Relaxed structures from a DFT study of C on Si's site at the extrinsic stacking fault on (111) in Si (Fd-3m)

They can include metastable forms and reference structures, such as a clean host or a free molecule. Learned potentials proposed many of the starting structures, and made any amorphous part.

A guest at one site (CSi239), relaxed in r2SCAN:
240
Lattice="11.5496 -6.6682 0 0 13.3363 0 0 0 31.4698" pbc="T T T"
Si 5.775 -3.333 2.344
Si 9.624 -3.332 2.345
Si 0.001 0 2.343
Si 3.853 0 2.345
Si 7.701 0 2.346
Si 1.927 3.336 2.345
Si 5.777 3.335 2.344
Si 9.624 3.332 2.345
Si 0.001 6.667 2.344
Si 3.851 6.668 2.346
Si 7.698 6.668 2.345
Si 1.927 10 2.345
Si 7.699 -4.444 3.132
Si 1.927 -1.112 3.13
Si 5.777 -1.112 3.137
Si 9.626 -1.11 3.137
Si 0.001 2.224 3.13
Si 3.853 2.224 3.132
Si 7.699 2.222 3.137
Si 1.926 5.558 3.137
Si 5.774 5.556 3.137
Si 9.625 5.556 3.13
Si 0.001 8.889 3.132
Si 3.852 8.89 3.137
Si 7.698 -4.444 5.491
Si 1.927 -1.112 5.49
Si 5.778 -1.113 5.5
Si 9.626 -1.108 5.5
Si 0.001 2.224 5.49
Si 3.853 2.224 5.491
Si 7.698 2.222 5.5
Si 1.925 5.56 5.5
Si 5.773 5.555 5.5
Si 9.624 5.556 5.49
Si 0.001 8.889 5.491
Si 3.853 8.89 5.5
Si 9.623 -5.555 6.273
Si 3.85 -2.222 6.284
Si 7.705 -2.224 6.29
Si 1.928 1.113 6.272
Si 5.772 1.109 6.29
Si 9.625 1.116 6.29
Si 0.001 4.445 6.284
Si 3.846 4.444 6.29
Si 7.701 4.446 6.284
Si 1.926 7.784 6.29
Si 5.779 7.777 6.29
Si 0.001 11.111 6.273
Si 9.622 -5.555 8.629
Si 3.848 -2.221 8.645
Si 1.928 1.113 8.629
Si 0 4.443 8.645
Si 7.702 4.447 8.645
Si 0 11.11 8.63
Si 7.708 -2.227 8.654
Si 5.767 1.106 8.654
Si 9.624 1.121 8.654
Si 3.842 4.441 8.654
Si 1.926 7.789 8.654
Si 5.783 7.774 8.654
Si 5.775 -3.334 9.427
Si 9.636 -3.344 9.446
Si 0 0 9.386
Si 3.836 -0.004 9.446
Si 7.7 0 9.433
Si 1.914 3.324 9.446
Si 5.775 3.334 9.427
Si 9.628 3.349 9.446
Si 0 6.669 9.427
Si 3.85 6.668 9.433
Si 7.714 6.664 9.446
Si 1.922 10.017 9.446
Si 0 0 11.729
Si 9.641 -3.357 11.812
Si 5.77 -3.331 11.781
Si 3.821 -0.003 11.812
Si 7.7 0 11.79
Si 1.908 3.311 11.812
Si 5.779 3.337 11.781
Si 9.636 3.36 11.812
Si 0 6.663 11.781
Si 3.85 6.668 11.789
Si 7.728 6.665 11.812
Si 1.913 10.028 11.812
Si 7.694 -4.442 12.575
Si 1.871 -1.08 12.641
Si 5.762 -1.108 12.568
Si 9.628 -1.124 12.568
Si 0 2.16 12.641
Si 3.855 2.226 12.575
Si 7.709 2.232 12.568
Si 1.922 5.545 12.568
Si 5.787 5.56 12.568
Si 9.679 5.588 12.641
Si 0 8.884 12.575
Si 3.841 8.9 12.568
Si 7.691 -4.441 14.947
Si 9.641 -1.167 14.939
Si 5.717 -1.098 14.939
Si 3.858 2.227 14.947
Si 7.74 2.266 14.939
Si 1.908 5.5 14.939
Si 5.832 5.57 14.939
Si 0 8.881 14.947
Si 3.809 8.934 14.939
Si 1.645 -0.95 15.047
Si -0.001 1.899 15.047
Si 9.904 5.718 15.047
Si 9.666 -3.424 15.724
Si 5.761 -3.326 15.724
C -0.001 -0.001 15.721
Si 3.75 0.009 15.723
Si 7.699 0 15.714
Si 1.882 3.243 15.723
Si 5.788 3.342 15.724
Si 9.682 3.415 15.723
Si -0.001 6.652 15.724
Si 3.849 6.668 15.714
Si 7.799 6.677 15.723
Si 1.867 10.083 15.724
Si 0 0 17.732
Si 5.766 -3.329 18.072
Si 9.619 -3.34 18.066
Si 3.847 0.008 18.066
Si 7.7 0 18.066
Si 1.93 3.328 18.066
Si 5.783 3.339 18.072
Si 9.633 3.333 18.066
Si 0 6.659 18.072
Si 3.85 6.668 18.066
Si 7.703 6.676 18.066
Si 1.917 10.001 18.066
Si 9.672 -5.584 18.769
Si 1.878 1.084 18.769
Si 0 11.168 18.769
Si 3.841 -2.218 18.851
Si 7.696 -2.224 18.852
Si 5.775 1.115 18.852
Si 9.627 1.109 18.852
Si 0 4.435 18.851
Si 3.853 4.445 18.852
Si 7.708 4.45 18.851
Si 1.922 7.777 18.852
Si 5.774 7.783 18.852
Si 9.653 -5.573 21.17
Si 3.851 -2.223 21.224
Si 7.702 -2.225 21.226
Si 1.896 1.095 21.17
Si 5.772 1.11 21.226
Si 9.625 1.114 21.226
Si 0 4.446 21.224
Si 3.847 4.443 21.226
Si 7.699 4.445 21.224
Si 1.924 7.783 21.226
Si 5.778 7.778 21.226
Si 0 11.146 21.17
Si 9.629 -3.351 21.993
Si 5.776 -3.335 22.015
Si 0 0 22.017
Si 3.834 0.005 21.993
Si 7.7 0 22.016
Si 1.921 3.317 21.993
Si 5.774 3.334 22.015
Si 9.637 3.346 21.993
Si 0 6.669 22.015
Si 3.85 6.668 22.016
Si 7.716 6.673 21.993
Si 1.913 10.014 21.993
Si 5.774 -3.334 24.37
Si 9.625 -3.344 24.356
Si 0 0 24.373
Si 3.842 0.004 24.356
Si 7.7 0 24.37
Si 1.925 3.324 24.356
Si 5.776 3.334 24.37
Si 9.633 3.339 24.356
Si 0 6.667 24.37
Si 3.85 6.668 24.37
Si 7.708 6.673 24.356
Si 1.917 10.007 24.356
Si 5.769 -1.108 25.149
Si 9.625 -1.118 25.149
Si 7.706 2.226 25.149
Si 1.925 5.55 25.149
Si 5.781 5.56 25.149
Si 3.844 8.894 25.149
Si 7.7 -4.446 25.155
Si 1.925 -1.111 25.156
Si 0 2.222 25.156
Si 3.85 2.222 25.155
Si 9.626 5.557 25.156
Si 0 8.891 25.155
Si 7.7 -4.446 27.515
Si 1.925 -1.112 27.516
Si 5.772 -1.11 27.511
Si 9.625 -1.115 27.511
Si 0 2.222 27.516
Si 3.85 2.222 27.515
Si 7.703 2.224 27.511
Si 1.925 5.553 27.511
Si 5.778 5.559 27.511
Si 9.625 5.557 27.516
Si 0 8.891 27.515
Si 3.847 8.892 27.511
Si 9.625 -5.557 28.305
Si 3.85 -2.222 28.304
Si 7.698 -2.222 28.301
Si 1.926 1.111 28.305
Si 5.777 1.113 28.301
Si 9.626 1.109 28.301
Si 0.001 4.445 28.304
Si 3.853 4.446 28.301
Si 7.701 4.446 28.304
Si 1.925 7.777 28.301
Si 5.774 7.781 28.301
Si 0.001 11.113 28.305
Si 9.625 -5.557 30.666
Si 3.85 -2.223 30.664
Si 7.699 -2.222 30.663
Si 1.926 1.112 30.666
Si 5.777 1.112 30.663
Si 9.625 1.11 30.663
Si 0.001 4.445 30.664
Si 3.852 4.446 30.663
Si 7.701 4.445 30.664
Si 1.926 7.778 30.663
Si 5.774 7.78 30.663
Si 0.001 11.113 30.666
Si 5.775 -3.334 31.453
Si 9.624 -3.333 31.453
Si 0.001 0 31.453
Si 3.852 0 31.453
Si 7.701 0 31.454
Si 1.927 3.335 31.453
Si 5.777 3.335 31.453
Si 9.625 3.332 31.453
Si 0.001 6.667 31.453
Si 3.851 6.668 31.454
Si 7.699 6.668 31.453
Si 1.926 10.001 31.453

A guest at one site (CSi239), relaxed in r2SCAN:
240
Lattice="11.5496 -6.6682 0 0 13.3363 0 0 0 31.4698" pbc="T T T"
Si 5.774 -3.333 2.347
Si 9.626 -3.335 2.347
Si 3.85 0 2.347
Si 1.925 3.334 2.347
Si 5.775 3.334 2.347
Si 9.623 3.333 2.347
Si 0.001 6.667 2.347
Si 7.698 6.667 2.347
Si 1.925 10.004 2.347
Si 7.703 -0.002 2.353
Si 3.85 6.672 2.353
Si 11.546 6.666 2.353
Si 7.7 -4.446 3.132
Si 1.925 -1.11 3.138
Si 5.774 -1.11 3.138
Si 9.63 -1.115 3.142
Si 0.001 2.222 3.138
Si 3.85 2.222 3.134
Si 7.698 2.222 3.138
Si 1.926 5.556 3.138
Si 5.774 5.556 3.138
Si 9.619 5.553 3.142
Si 0 8.891 3.132
Si 3.85 8.897 3.142
Si 7.7 -4.446 5.491
Si 1.925 -1.109 5.5
Si 5.775 -1.109 5.5
Si 9.635 -1.118 5.506
Si 0.002 2.221 5.5
Si 3.85 2.222 5.494
Si 7.697 2.221 5.5
Si 1.927 5.555 5.5
Si 5.772 5.555 5.5
Si 9.614 5.55 5.506
Si 0 8.89 5.491
Si 3.85 8.902 5.506
Si 3.85 -2.208 6.305
Si 7.702 -2.224 6.28
Si 1.928 1.113 6.289
Si 5.772 1.113 6.289
Si 9.626 1.11 6.28
Si 0.013 4.438 6.305
Si 3.85 4.441 6.289
Si 7.687 4.438 6.305
Si 11.548 4.444 6.28
Si 1.925 7.781 6.28
Si 5.775 7.781 6.28
Si 9.623 7.778 6.28
Si 7.704 -2.224 8.637
Si 9.628 1.108 8.637
Si 11.546 4.444 8.637
Si 1.926 7.783 8.637
Si 5.774 7.783 8.637
Si 9.622 7.776 8.637
Si 3.85 -2.196 8.674
Si 1.93 1.113 8.651
Si 5.77 1.114 8.651
Si 0.024 4.431 8.674
Si 3.85 4.439 8.651
Si 7.676 4.431 8.674
Si 5.776 -3.33 9.425
Si 9.629 -3.338 9.425
Si 7.701 -0.001 9.418
Si 9.622 3.33 9.425
Si 0.005 6.666 9.425
Si 3.85 6.669 9.418
Si 7.696 6.666 9.425
Si 1.924 10.006 9.425
Si -0.001 13.335 9.418
Si 3.85 0.036 9.484
Si 1.957 3.315 9.484
Si 5.744 3.315 9.484
Si 5.776 -3.333 11.778
Si 9.626 -3.337 11.778
Si 0 -0.001 11.769
Si 7.7 -0.001 11.769
Si 9.624 3.331 11.778
Si 0.003 6.667 11.778
Si 3.85 6.667 11.77
Si 7.697 6.667 11.778
Si 1.924 10.004 11.778
Si 3.85 0.051 11.867
Si 1.97 3.308 11.867
Si 5.731 3.308 11.867
Si 7.7 -4.446 12.562
Si 1.922 -1.107 12.564
Si 5.778 -1.107 12.564
Si 9.626 -1.112 12.559
Si 0.003 2.217 12.564
Si 7.698 2.217 12.564
Si 1.931 5.556 12.564
Si 5.77 5.556 12.564
Si 9.624 5.556 12.559
Si 0.001 8.89 12.562
Si 3.85 8.891 12.559
Si 3.85 2.222 12.911
Si 7.7 -4.446 14.933
Si 9.64 -1.12 14.932
Si 1.964 -1.018 14.931
Si 5.737 -1.018 14.931
Si 0.101 2.209 14.931
C 3.851 2.222 14.945
Si 7.6 2.208 14.931
Si 1.988 5.476 14.931
Si 5.713 5.476 14.931
Si 9.611 5.548 14.932
Si 0.001 8.891 14.933
Si 3.851 8.907 14.932
Si 3.85 0.322 15.61
Si 2.204 3.172 15.61
Si 5.496 3.172 15.609
Si 9.682 -3.352 15.71
Si 5.762 -3.277 15.71
Si 7.709 -0.006 15.715
Si 9.569 3.316 15.71
Si 0.044 6.628 15.71
Si 7.657 6.628 15.71
Si 3.85 6.678 15.715
Si 11.541 6.662 15.714
Si 1.939 10.059 15.71
Si 3.851 0.064 17.991
Si 1.982 3.302 17.991
Si 5.719 3.302 17.991
Si 5.775 -3.323 18.058
Si 9.635 -3.339 18.058
Si 0.005 0.002 18.065
Si 7.696 0.002 18.065
Si 9.616 3.329 18.058
Si 0.01 6.662 18.058
Si 3.85 6.663 18.065
Si 7.691 6.662 18.058
Si 1.926 10.013 18.058
Si 3.85 -2.179 18.796
Si 7.708 -2.221 18.846
Si 9.627 1.104 18.846
Si 0.039 4.423 18.796
Si 7.662 4.423 18.796
Si 11.543 4.447 18.846
Si 1.931 7.785 18.846
Si 5.77 7.785 18.846
Si 9.623 7.772 18.846
Si 1.931 1.114 18.857
Si 5.769 1.114 18.857
Si 3.85 4.438 18.857
Si 3.85 -2.201 21.19
Si 7.706 -2.223 21.222
Si 1.927 1.112 21.23
Si 5.774 1.112 21.23
Si 9.629 1.107 21.222
Si 0.02 4.434 21.19
Si 3.85 4.444 21.23
Si 7.681 4.434 21.19
Si 11.545 4.445 21.222
Si 1.928 7.784 21.222
Si 5.773 7.784 21.222
Si 9.622 7.775 21.222
Si 5.77 -3.325 22
Si 9.637 -3.334 22
Si 3.851 0.004 22.02
Si 7.702 -0.001 22.014
Si 1.929 3.332 22.02
Si 5.773 3.332 22.02
Si 9.614 3.335 22
Si 0.006 6.658 22
Si 3.851 6.67 22.014
Si 7.695 6.658 22
Si 1.932 10.012 22
Si -0.001 13.335 22.014
Si 5.771 -3.33 24.361
Si 9.63 -3.333 24.361
Si -0.001 -0.001 24.372
Si 3.85 0 24.376
Si 7.701 -0.001 24.372
Si 1.925 3.334 24.376
Si 5.775 3.334 24.376
Si 9.62 3.335 24.361
Si 0.002 6.663 24.361
Si 3.85 6.669 24.372
Si 7.699 6.663 24.361
Si 1.929 10.006 24.361
Si 7.7 -4.445 25.143
Si 0 8.891 25.143
Si 1.924 -1.111 25.16
Si 5.776 -1.111 25.16
Si 9.627 -1.112 25.156
Si 0 2.222 25.16
Si 3.85 2.223 25.163
Si 7.701 2.222 25.16
Si 1.926 5.558 25.16
Si 5.775 5.558 25.16
Si 9.623 5.556 25.156
Si 3.85 8.893 25.156
Si 7.7 -4.446 27.509
Si 1.924 -1.112 27.52
Si 5.776 -1.112 27.52
Si 9.626 -1.112 27.517
Si -0.001 2.222 27.52
Si 3.85 2.223 27.523
Si 7.701 2.222 27.52
Si 1.925 5.558 27.52
Si 5.775 5.558 27.52
Si 9.624 5.556 27.517
Si 0 8.891 27.509
Si 3.85 8.892 27.517
Si 9.623 -5.557 28.305
Si 3.85 -2.223 28.307
Si 7.701 -2.224 28.305
Si 1.924 1.111 28.309
Si 5.776 1.111 28.309
Si 9.627 1.111 28.305
Si 0 4.445 28.307
Si 3.85 4.447 28.309
Si 7.7 4.445 28.307
Si 1.924 7.781 28.305
Si 5.776 7.781 28.305
Si -0.001 11.112 28.305
Si 3.85 -2.223 30.667
Si 7.701 -2.224 30.667
Si 1.923 1.11 30.67
Si 5.776 1.11 30.67
Si 9.626 1.111 30.667
Si 0 4.445 30.667
Si 3.85 4.447 30.67
Si 7.699 4.445 30.667
Si 11.548 4.444 30.667
Si 1.924 7.781 30.667
Si 5.775 7.781 30.667
Si 9.623 7.779 30.667
Si 5.775 -3.333 31.457
Si 9.626 -3.335 31.457
Si 3.85 0 31.457
Si 7.702 -0.002 31.459
Si 1.925 3.334 31.457
Si 5.775 3.334 31.457
Si 9.624 3.333 31.457
Si 0.001 6.667 31.457
Si 3.85 6.671 31.459
Si 7.699 6.667 31.457
Si 11.547 6.667 31.459
Si 1.925 10.003 31.457

A guest at one site (CSi239), relaxed in r2SCAN:
240
Lattice="11.5496 -6.6682 0 0 13.3363 0 0 0 31.4698" pbc="T T T"
Si 3.85 -0.002 2.349
Si 1.923 3.334 2.349
Si 5.776 3.334 2.349
Si 5.774 -3.334 2.35
Si 9.625 -3.335 2.35
Si 7.704 -0.004 2.36
Si 9.624 3.333 2.35
Si 0 6.667 2.35
Si 3.85 6.673 2.36
Si 7.699 6.667 2.35
Si 11.544 6.664 2.36
Si 1.925 10.002 2.35
Si 7.7 -4.446 3.137
Si 5.775 -1.113 3.141
Si -0.001 2.222 3.141
Si 3.85 2.222 3.132
Si 7.7 2.222 3.141
Si 1.924 5.556 3.141
Si 5.776 5.556 3.141
Si 0 8.89 3.137
Si 1.925 12.223 3.141
Si 9.633 -1.117 3.151
Si 9.616 5.551 3.151
Si 3.85 8.899 3.151
Si 7.7 -4.446 5.496
Si 1.923 -1.112 5.501
Si 5.776 -1.112 5.501
Si 9.641 -1.121 5.517
Si -0.001 2.22 5.501
Si 3.85 2.222 5.489
Si 7.7 2.22 5.501
Si 9.608 5.547 5.517
Si 1.926 5.557 5.501
Si 5.773 5.557 5.501
Si 0 8.89 5.496
Si 3.85 8.909 5.517
Si 3.85 -2.198 6.319
Si 7.704 -2.225 6.286
Si 1.926 1.112 6.278
Si 5.774 1.112 6.278
Si 9.628 1.108 6.286
Si 0.022 4.432 6.319
Si 3.85 4.443 6.278
Si 7.678 4.432 6.319
Si 11.545 4.444 6.286
Si 1.926 7.783 6.286
Si 5.774 7.783 6.286
Si 9.621 7.776 6.286
Si 7.706 -2.223 8.643
Si 1.931 1.114 8.634
Si 5.769 1.115 8.634
Si 9.627 1.105 8.643
Si 3.85 4.438 8.634
Si 11.543 4.445 8.643
Si 1.928 7.785 8.643
Si 5.771 7.785 8.643
Si 9.622 7.774 8.643
Si 3.85 -2.179 8.694
Si 0.038 4.423 8.694
Si 7.662 4.423 8.694
Si 5.774 -3.324 9.429
Si 9.634 -3.339 9.429
Si 0.004 0.002 9.42
Si 7.696 0.002 9.42
Si 9.615 3.329 9.429
Si 0.009 6.662 9.429
Si 3.85 6.664 9.42
Si 7.691 6.662 9.429
Si 1.926 10.012 9.429
Si 3.85 0.065 9.497
Si 1.981 3.301 9.497
Si 5.718 3.301 9.498
Si 9.681 -3.351 11.779
Si 5.761 -3.277 11.779
Si 7.709 -0.006 11.773
Si 9.568 3.317 11.778
Si 0.042 6.628 11.779
Si 7.657 6.628 11.778
Si 3.85 6.679 11.773
Si 11.54 6.663 11.773
Si 1.938 10.059 11.779
Si 3.85 0.322 11.881
Si 2.204 3.173 11.881
Si 5.495 3.172 11.881
C 3.85 2.223 12.548
Si 7.7 -4.446 12.556
Si 9.639 -1.12 12.558
Si 1.963 -1.018 12.558
Si 5.737 -1.018 12.558
Si 0.1 2.209 12.558
Si 7.6 2.209 12.558
Si 1.987 5.477 12.558
Si 5.713 5.477 12.558
Si 9.611 5.548 12.558
Si 0 8.891 12.556
Si 3.85 8.907 12.558
Si 3.85 2.223 14.582
Si 7.7 -4.445 14.927
Si 1.922 -1.107 14.925
Si 5.778 -1.107 14.925
Si 9.625 -1.112 14.931
Si 0.002 2.218 14.925
Si 7.698 2.218 14.925
Si 1.93 5.557 14.925
Si 5.77 5.557 14.925
Si 9.624 5.557 14.931
Si 0 8.891 14.927
Si 3.85 8.891 14.931
Si 3.85 0.05 15.623
Si 1.968 3.309 15.623
Si 5.731 3.309 15.623
Si 5.776 -3.332 15.71
Si 9.626 -3.336 15.71
Si 0 0 15.718
Si 7.699 0 15.718
Si 9.623 3.332 15.71
Si 0.002 6.668 15.71
Si 3.85 6.668 15.718
Si 7.697 6.668 15.71
Si 1.924 10.004 15.71
Si 3.85 0.036 18.004
Si 1.956 3.316 18.004
Si 5.744 3.316 18.004
Si 5.776 -3.329 18.061
Si 9.628 -3.337 18.061
Si -0.001 -0.001 18.067
Si 7.701 -0.001 18.067
Si 9.621 3.331 18.061
Si 0.005 6.667 18.061
Si 3.85 6.669 18.067
Si 7.695 6.667 18.061
Si 1.924 10.007 18.061
Si 3.85 -2.196 18.816
Si 1.929 1.114 18.839
Si 5.77 1.114 18.839
Si 0.023 4.432 18.816
Si 3.85 4.44 18.839
Si 7.676 4.432 18.816
Si 7.704 -2.223 18.852
Si 9.627 1.108 18.852
Si 11.546 4.445 18.852
Si 1.927 7.783 18.852
Si 5.773 7.783 18.852
Si 9.623 7.776 18.852
Si 3.85 -2.21 21.204
Si 7.702 -2.224 21.228
Si 1.928 1.113 21.219
Si 5.772 1.113 21.219
Si 9.626 1.109 21.228
Si 0.011 4.438 21.204
Si 3.85 4.441 21.219
Si 7.689 4.439 21.204
Si 11.547 4.445 21.228
Si 1.926 7.781 21.228
Si 5.774 7.781 21.228
Si 9.623 7.777 21.228
Si 5.771 -3.329 22.01
Si 9.632 -3.333 22.01
Si 0.002 0.001 22.014
Si 3.85 0.003 22.015
Si 7.698 0.001 22.014
Si 1.928 3.332 22.015
Si 5.772 3.332 22.015
Si 9.618 3.335 22.01
Si 0.003 6.661 22.01
Si 3.85 6.665 22.014
Si 7.697 6.661 22.01
Si 1.93 10.007 22.01
Si 5.772 -3.333 24.37
Si 9.628 -3.334 24.37
Si 0.001 0 24.372
Si 3.85 0 24.374
Si 7.698 0 24.372
Si 1.926 3.333 24.374
Si 5.774 3.333 24.374
Si 9.621 3.335 24.37
Si 0 6.664 24.37
Si 3.85 6.666 24.372
Si 7.699 6.664 24.37
Si 1.928 10.004 24.37
Si 7.7 -4.446 25.153
Si 1.925 -1.111 25.162
Si 5.774 -1.111 25.162
Si 9.624 -1.112 25.16
Si 0.001 2.222 25.162
Si 3.85 2.222 25.164
Si 7.699 2.222 25.162
Si 1.925 5.555 25.162
Si 5.775 5.555 25.162
Si 9.625 5.556 25.16
Si 0 8.89 25.153
Si 3.85 8.889 25.16
Si 7.7 -4.446 27.517
Si 1.925 -1.112 27.522
Si 5.775 -1.112 27.522
Si 9.624 -1.112 27.521
Si 0 2.222 27.522
Si 3.85 2.222 27.526
Si 7.699 2.222 27.522
Si 1.925 5.556 27.522
Si 5.774 5.556 27.522
Si 9.625 5.556 27.521
Si 0 8.89 27.517
Si 3.85 8.889 27.521
Si 9.624 -5.558 28.31
Si 7.7 -2.224 28.31
Si 1.924 1.11 28.313
Si 5.776 1.11 28.313
Si 9.625 1.111 28.31
Si -0.001 4.445 28.31
Si 3.85 4.446 28.313
Si 7.7 4.445 28.31
Si 1.924 7.779 28.31
Si 5.775 7.779 28.31
Si 0 11.112 28.31
Si 3.85 11.112 28.31
Si 7.7 -2.224 30.671
Si 1.923 1.109 30.675
Si 5.776 1.109 30.675
Si 9.625 1.11 30.671
Si -0.001 4.445 30.67
Si 3.85 4.447 30.675
Si 7.7 4.445 30.67
Si 1.925 7.779 30.671
Si 5.775 7.779 30.671
Si 9.624 7.778 30.671
Si 0 11.112 30.671
Si 3.85 11.112 30.67
Si 5.774 -3.335 31.46
Si 9.625 -3.335 31.46
Si 3.85 -0.002 31.459
Si 7.702 -0.003 31.466
Si 1.924 3.334 31.459
Si 5.776 3.334 31.459
Si 9.624 3.333 31.46
Si 0 6.667 31.46
Si 3.85 6.67 31.466
Si 7.7 6.667 31.46
Si 11.547 6.665 31.466
Si 1.925 10.001 31.46

A guest at one site (CSi239), relaxed in r2SCAN:
240
Lattice="11.5496 -6.6682 0 0 13.3363 0 0 0 31.4698" pbc="T T T"
Si 5.781 -3.338 0
Si 5.77 3.33 0
Si 0.001 6.673 0
Si 0 -0.001 2.349
Si 5.785 -3.341 2.364
Si 9.627 -3.337 2.357
Si 3.848 -0.002 2.357
Si 7.7 -0.001 2.35
Si 1.924 3.331 2.357
Si 5.766 3.327 2.364
Si 9.626 3.335 2.357
Si 0 6.678 2.364
Si 3.85 6.667 2.35
Si 7.703 6.666 2.357
Si 1.925 10.004 2.357
Si 1.922 -1.11 3.144
Si 5.776 -1.113 3.138
Si 9.626 -1.111 3.138
Si 0.001 2.218 3.144
Si 7.699 2.222 3.138
Si 1.925 5.557 3.138
Si 5.775 5.555 3.138
Si 9.629 5.558 3.144
Si 3.852 8.89 3.138
Si 7.713 -4.453 3.163
Si 3.838 2.215 3.163
Si 0.001 8.904 3.163
Si 7.723 -4.459 5.533
Si 1.92 -1.109 5.505
Si 5.776 -1.114 5.496
Si 9.627 -1.111 5.496
Si 0 2.216 5.505
Si 3.828 2.209 5.533
Si 7.698 2.222 5.496
Si 1.924 5.557 5.496
Si 5.775 5.554 5.496
Si 9.63 5.559 5.505
Si 0.001 8.916 5.533
Si 3.852 8.891 5.496
Si 9.658 -5.576 6.338
Si 3.848 -2.222 6.28
Si 7.703 -2.224 6.284
Si 1.893 1.092 6.339
Si 5.774 1.109 6.284
Si 9.624 1.113 6.284
Si 0.001 4.442 6.28
Si 3.848 4.445 6.284
Si 7.703 4.446 6.28
Si 1.927 7.781 6.284
Si 5.777 7.777 6.284
Si 0.001 11.15 6.338
Si 3.841 -2.218 8.635
Si 7.698 -2.222 8.638
Si 5.777 1.112 8.638
Si 9.625 1.109 8.638
Si 0 4.435 8.635
Si 3.852 4.446 8.638
Si 7.709 4.45 8.635
Si 1.925 7.777 8.638
Si 5.773 7.781 8.638
Si 9.673 -5.585 8.722
Si 1.877 1.083 8.722
Si 0 11.169 8.721
Si 5.767 -3.33 9.412
Si 9.62 -3.341 9.418
Si 3.847 0.007 9.419
Si 7.7 0 9.424
Si 1.93 3.328 9.418
Si 5.783 3.339 9.412
Si 9.633 3.333 9.419
Si 0 6.659 9.412
Si 3.85 6.668 9.424
Si 7.703 6.675 9.419
Si 1.917 10.001 9.418
Si 0.001 0 9.761
Si 9.667 -3.424 11.763
Si 5.761 -3.327 11.762
C 0 -0.001 11.77
Si 3.751 0.008 11.763
Si 7.699 0 11.776
Si 1.883 3.244 11.763
Si 5.789 3.342 11.762
Si 9.682 3.415 11.763
Si 0 6.652 11.762
Si 3.85 6.668 11.776
Si 7.799 6.677 11.764
Si 1.868 10.083 11.763
Si 1.646 -0.951 12.442
Si 0 1.9 12.442
Si 9.904 5.718 12.442
Si 7.692 -4.441 12.54
Si 3.858 2.227 12.54
Si 0 8.881 12.54
Si 9.642 -1.168 12.551
Si 5.717 -1.099 12.551
Si 7.74 2.266 12.551
Si 1.907 5.5 12.551
Si 5.832 5.57 12.551
Si 3.81 8.934 12.551
Si 1.871 -1.08 14.847
Si 0 2.161 14.847
Si 9.678 5.588 14.848
Si 7.694 -4.442 14.913
Si 5.762 -1.108 14.921
Si 9.628 -1.124 14.921
Si 3.855 2.226 14.913
Si 7.709 2.232 14.921
Si 1.921 5.544 14.921
Si 5.787 5.56 14.921
Si 0 8.885 14.913
Si 3.841 8.9 14.921
Si 9.641 -3.357 15.676
Si 5.77 -3.332 15.708
Si 3.821 -0.003 15.676
Si 7.699 0 15.698
Si 1.908 3.311 15.676
Si 5.779 3.337 15.708
Si 9.636 3.36 15.676
Si -0.001 6.663 15.707
Si 3.849 6.668 15.698
Si 7.728 6.665 15.676
Si 1.913 10.028 15.676
Si 0 0 15.757
Si 9.635 -3.344 18.041
Si 3.835 -0.005 18.041
Si 1.913 3.324 18.041
Si 9.627 3.349 18.041
Si 7.714 6.664 18.041
Si 1.922 10.017 18.041
Si 5.775 -3.334 18.059
Si 0 0 18.098
Si 7.699 0 18.052
Si 5.774 3.334 18.059
Si 0 6.669 18.059
Si 3.85 6.668 18.052
Si 3.848 -2.222 18.845
Si 7.708 -2.227 18.835
Si 5.766 1.105 18.835
Si 9.623 1.121 18.835
Si -0.001 4.443 18.845
Si 3.84 4.442 18.835
Si 7.701 4.447 18.845
Si 1.926 7.789 18.835
Si 5.782 7.774 18.835
Si 9.622 -5.555 18.86
Si 1.927 1.113 18.86
Si -0.001 11.111 18.86
Si 9.622 -5.556 21.235
Si 3.848 -2.222 21.224
Si 7.703 -2.224 21.217
Si 1.926 1.112 21.235
Si 5.771 1.108 21.217
Si 9.623 1.115 21.217
Si 0 4.444 21.224
Si 3.845 4.444 21.217
Si 7.7 4.446 21.224
Si 1.925 7.784 21.217
Si 5.778 7.777 21.217
Si 0 11.111 21.235
Si 5.776 -3.335 22.01
Si 9.625 -3.332 22.02
Si 0 0 22.023
Si 3.851 -0.001 22.02
Si 7.7 0 22.009
Si 1.924 3.336 22.02
Si 5.773 3.333 22.01
Si 9.623 3.334 22.02
Si 0 6.67 22.01
Si 3.85 6.668 22.009
Si 7.698 6.667 22.02
Si 1.927 10.002 22.02
Si 5.775 -3.335 24.371
Si 9.624 -3.333 24.378
Si 0 -0.001 24.381
Si 3.851 -0.001 24.378
Si 7.699 -0.001 24.371
Si 1.924 3.335 24.378
Si 5.774 3.333 24.371
Si 9.623 3.333 24.378
Si 0 6.669 24.371
Si 3.85 6.668 24.371
Si 7.698 6.667 24.378
Si 1.926 10.001 24.378
Si 7.699 -4.446 25.163
Si 1.926 -1.113 25.167
Si 5.776 -1.113 25.163
Si 9.625 -1.11 25.163
Si 0 2.224 25.167
Si 3.85 2.222 25.163
Si 7.698 2.222 25.163
Si 1.924 5.558 25.163
Si 5.773 5.555 25.163
Si 9.623 5.556 25.167
Si 0 8.89 25.163
Si 3.852 8.89 25.163
Si 7.699 -4.446 27.524
Si 1.927 -1.113 27.528
Si 5.776 -1.113 27.525
Si 9.625 -1.111 27.525
Si 0 2.224 27.528
Si 3.85 2.222 27.524
Si 7.698 2.221 27.525
Si 1.925 5.557 27.525
Si 5.774 5.555 27.525
Si 9.623 5.555 27.528
Si 0 8.89 27.524
Si 3.851 8.89 27.525
Si 9.624 -5.557 28.313
Si 3.852 -2.225 28.318
Si 7.701 -2.224 28.314
Si 1.926 1.111 28.313
Si 5.774 1.11 28.314
Si 9.625 1.112 28.314
Si 0 4.447 28.318
Si 3.849 4.444 28.314
Si 7.698 4.443 28.318
Si 1.925 7.78 28.314
Si 5.776 7.778 28.314
Si 0 11.112 28.313
Si 9.625 -5.558 30.673
Si 3.853 -2.226 30.681
Si 7.702 -2.225 30.675
Si 1.926 1.11 30.673
Si 5.774 1.109 30.675
Si 9.625 1.112 30.675
Si 0 4.448 30.681
Si 3.849 4.443 30.675
Si 7.697 4.442 30.681
Si 1.925 7.78 30.675
Si 5.777 7.778 30.675
Si 0 11.112 30.673
Si 9.626 -3.336 31.465
Si 0.001 -0.001 31.459
Si 3.849 -0.001 31.465
Si 7.7 -0.001 31.461
Si 1.925 3.332 31.465
Si 9.626 3.334 31.465
Si 3.85 6.667 31.461
Si 7.701 6.667 31.465
Si 1.925 10.002 31.465
